Relaxed surfaces of Ga2AsSb (I-42d)

Miller indices refer to the conventional cell with roughly a = 5.9 Å, c = 11.7 Å. A slab's termination, or an adsorbate's site, needn't be the most stable one. Unless it was free, the lattice is the bulk crystal's, which may come from another functional.

A (102) slab (10 As, 20 Ga and 10 Sb atoms), relaxed in r2SCAN+rVV10:
40
Lattice="5.8799 0 0 0 16.5995 0 0 0 22.7861" pbc="T T F"
Sb 3.035 2.09 6.903
Sb 2.976 14.473 6.893
As 3.06 6.291 7.093
As 2.992 10.371 7.077
Ga 1.817 4.296 7.637
Ga 1.668 0.01 7.699
Ga 1.891 8.307 7.719
Ga 1.748 12.325 7.777
Ga 4.246 10.479 9.205
Ga 4.387 14.496 9.163
Ga 4.261 1.966 9.276
Sb 5.734 4.159 9.328
Ga 4.124 6.248 9.328
Sb 5.741 8.318 9.342
As 5.743 12.436 9.315
As 5.735 16.577 9.307
Ga 1.355 0.077 11.275
As 2.838 2.06 11.33
Sb 2.852 14.505 11.329
Ga 1.506 4.142 11.393
Ga 1.2 12.442 11.393
As 2.838 6.224 11.456
Ga 1.355 8.207 11.511
Sb 2.852 10.379 11.457
Sb 5.741 16.565 13.444
Ga 4.124 2.036 13.458
Sb 5.734 4.125 13.458
Ga 4.261 6.318 13.51
As 5.735 8.307 13.479
As 5.743 12.448 13.471
Ga 4.387 10.388 13.623
Ga 4.246 14.405 13.581
Ga 1.748 12.558 15.009
Ga 1.817 3.988 15.149
Ga 1.668 8.274 15.087
Ga 1.891 16.577 15.067
As 3.06 1.993 15.693
As 2.992 14.512 15.709
Sb 3.035 6.194 15.883
Sb 2.976 10.41 15.893

A (211) slab (8 As, 16 Ga and 8 Sb atoms), relaxed in r2SCAN+rVV10 with the first 12 atoms held:
32
Lattice="7.1833 0 0 -0.0364 10.9884 0 0 0 24.2861" pbc="T T F"
Sb 7.147 9.415 10.347
Ga 4.69 10.317 10.604
As 5.962 5.49 10.989
Ga 3.624 6.236 11.182
As 4.777 1.565 11.63
Ga 2.439 2.233 12.015
Sb 3.555 8.629 12.272
Ga 1.098 9.452 12.72
Sb 2.37 4.704 12.913
Ga 7.096 5.605 13.17
As 1.185 0.779 13.554
Ga 6.031 1.524 13.748
Sb 5.829 6.463 7.038
Sb 5.086 3.688 7.456
Ga 3.857 7.828 8.092
As 3.867 10.265 8.216
Ga 2.782 4.101 8.501
Ga 1.712 10.835 9.047
As 2.228 6.356 9.097
Ga 7.017 6.943 9.369
Sb 1.194 2.347 9.636
Ga 5.81 3.222 10.038
As 7.092 7.884 14.19
Ga 4.705 8.604 14.67
Sb 5.958 3.916 14.796
Ga 2.711 1.274 15.437
Ga 3.578 4.831 15.358
Sb 5 0.039 15.711
Ga 1.403 6.916 15.873
As 3.73 7.099 16.345
Ga 0.755 4.553 16.35
As 2.591 3.159 16.948

A (110) slab (6 As, 12 Ga and 6 Sb atoms), relaxed in r2SCAN+rVV10:
24
Lattice="7.1833 0 0 -2.3702 6.781 0 0 0 24.8812" pbc="T T F"
Sb 1.328 6.728 6.905
As -1.151 3.342 7.044
Ga -0.932 5.66 7.668
Ga 3.889 2.438 7.76
Ga -0.025 2.682 9.141
As 2.313 3.459 9.309
Ga 2.242 5.939 9.287
Sb 7.09 0.066 9.4
As 3.515 0.049 11.331
Ga 3.464 2.516 11.305
Sb 5.94 3.436 11.382
Ga -1.189 6.066 11.58
Ga 2.402 6.066 13.301
Sb 2.348 3.436 13.499
As 7.107 0.049 13.551
Ga -0.127 2.516 13.576
Sb 3.498 0.066 15.481
As 5.904 3.459 15.572
Ga -1.349 5.939 15.594
Ga 3.566 2.682 15.74
Ga 0.297 2.438 17.121
Ga 2.659 5.66 17.213
As 2.441 3.342 17.837
Sb -2.263 6.728 17.976

A (116) slab (12 As, 24 Ga and 12 Sb atoms), relaxed in r2SCAN+rVV10 with the first 16 atoms held:
48
Lattice="8.3155 0 0 0 13.7802 0 0 0 23.6026" pbc="T T F"
As 0 4.98 10.675
Sb 4.158 4.98 10.675
As 2.079 11.87 10.675
Sb 6.237 11.87 10.675
Ga 6.133 0.688 11.073
Ga 4.261 7.578 11.073
Ga 2.182 0.5 11.161
Ga 8.212 7.391 11.161
Sb 0 1.217 12.442
As 4.158 1.217 12.442
Sb 2.079 8.107 12.442
As 6.237 8.107 12.442
Ga 0.103 3.814 12.84
Ga 1.975 10.704 12.84
Ga 4.054 3.627 12.928
Ga 6.34 10.517 12.928
Sb 5.432 5.471 6.899
Sb 4.963 12.361 6.899
As 2.7 5.547 7.013
As 7.695 12.437 7.013
Ga 4.359 0.873 7.935
Ga 6.035 7.763 7.935
Ga 8.111 0.762 8.03
Ga 2.283 7.652 8.03
Sb 2.076 1.838 8.802
Sb 0.002 8.728 8.802
As 6.246 2 8.94
As 4.148 8.89 8.94
Ga 2.037 4.54 9.238
Ga 0.042 11.43 9.238
Ga 6.289 4.465 9.3
Ga 4.105 11.355 9.3
As 2.081 4.354 14.175
Sb 6.189 4.434 14.188
As 8.314 11.244 14.175
Sb 4.205 11.324 14.188
Ga 4.303 0.166 14.718
Ga 6.092 7.056 14.718
Ga 2.073 6.763 14.828
Ga 0.006 13.653 14.828
Ga 7.096 2.587 15.788
Ga 1.254 2.673 15.773
Ga 3.299 9.477 15.788
Ga 0.825 9.563 15.773
As 6.283 0.384 16.137
As 4.112 7.274 16.137
Sb 2.212 0.356 16.313
Sb 8.183 7.246 16.313

A (112) slab (8 As, 16 Ga and 8 Sb atoms), relaxed in r2SCAN+rVV10 with the first 12 atoms held:
32
Lattice="7.1833 0 0 0 8.3155 0 0 0 27.8419" pbc="T T F"
As 0 0 11.462
As 3.592 2.079 11.462
Sb 0 4.158 11.462
Sb 3.592 6.237 11.462
Ga 3.642 2.182 13.921
Ga 0.051 8.212 13.921
Ga 7.114 4.261 14.09
Ga 3.523 6.133 14.09
Sb 4.777 0 14.853
Sb 1.185 2.079 14.853
As 4.777 4.158 14.853
As 1.185 6.237 14.853
Sb 2.209 0.264 7.92
Ga 4.798 8.306 7.901
Sb 6.315 2.103 7.97
As 2.267 3.896 8.025
Ga 4.667 4.147 7.989
Ga 1.373 6.128 7.973
As 6.041 6.201 8.062
Ga 2.461 4.047 10.51
Ga 2.327 0.108 10.622
Ga 5.929 1.977 10.629
Ga 6.055 6.339 10.568
Ga 4.92 4.067 17.294
Ga 1.311 6.414 17.312
Ga 1.216 1.865 17.444
Ga 4.507 0.136 17.578
As 6.04 2.089 18.228
Sb 2.362 4.136 18.258
Sb 6.014 6.263 18.279
As 2.298 8.297 18.553
Ga 7.105 4.053 19.503

A (001) slab (6 As, 12 Ga and 6 Sb atoms), relaxed in r2SCAN+rVV10:
24
Lattice="5.8799 0 0 0 5.8799 0 0 0 31.853" pbc="T T F"
Ga 1.442 4.549 8.347
Sb 3.152 2.724 8.372
As 5.646 0.221 8.564
Ga 1.365 1.486 10.04
Ga 4.512 4.4 10.045
As 0.012 2.948 11.512
Sb 2.943 0.002 11.558
Ga 4.441 1.619 12.992
Ga 1.456 4.269 13.001
As 2.948 2.942 14.447
Sb 0.005 0.004 14.478
Ga 1.64 1.47 15.927
Ga 4.258 4.41 15.927
Sb 0.005 2.936 17.375
As 2.948 5.878 17.406
Ga 4.441 1.321 18.861
Ga 1.456 4.55 18.852
Sb 2.943 2.938 20.295
As 0.012 5.872 20.341
Ga 1.365 1.454 21.813
Ga 4.512 4.42 21.808
As 5.646 2.719 23.289
Sb 3.152 0.216 23.481
Ga 1.442 4.271 23.506

A (312) slab (12 As, 24 Ga and 12 Sb atoms), relaxed in r2SCAN+rVV10 with the first 20 atoms held:
48
Lattice="7.1833 0 0 -2.443 15.9083 0 0 0 24.8254" pbc="T T F"
Ga -1.189 15.526 10.42
Ga 2.319 3.739 10.508
Ga 4.809 11.441 10.596
Ga 3.504 7.608 10.685
Sb 1.185 1.804 11.882
As 2.37 5.781 11.882
As 3.555 9.758 11.882
Sb 4.74 13.735 11.882
Ga 1.218 10.463 12.192
Ga 2.283 14.583 12.28
Ga 0.033 6.378 12.369
Ga 5.911 2.544 12.457
As 4.777 0.717 13.654
As 5.962 4.694 13.654
Sb -0.036 8.671 13.654
Sb 1.149 12.648 13.654
Ga 3.624 5.399 13.965
Ga 2.439 1.314 14.141
Ga 4.69 9.52 14.053
Ga -1.309 13.389 14.229
Ga 4.633 0.521 8.115
Ga 0.817 1.795 8.184
As 1.349 4.097 8.22
Sb 2.793 8.507 8.181
Sb 3.538 11.336 8.228
As -2.374 15.566 8.217
Ga 6.364 4.447 9.21
Ga 0.466 8.739 9.195
Ga 1.537 12.561 9.396
Sb 4.71 2.667 10.065
Sb 6.005 6.888 10.056
As -0.067 10.88 10.122
As 1.223 14.867 10.067
Sb 3.363 7.645 15.369
As 4.699 11.543 15.434
As -1.397 15.615 15.423
Sb 2.588 3.53 15.552
Ga 5.764 0.439 15.89
Ga -0.206 4.376 15.951
Ga 2.386 12.226 16.024
Ga 0.911 8.506 16.141
Ga 5.294 6.99 16.878
Ga -0.615 11.896 16.962
Ga -0.01 14.33 16.967
Sb 5.094 2.822 17.142
As 0.245 6.435 17.442
As 1.261 10.499 17.477
Sb 2.506 14.448 17.537
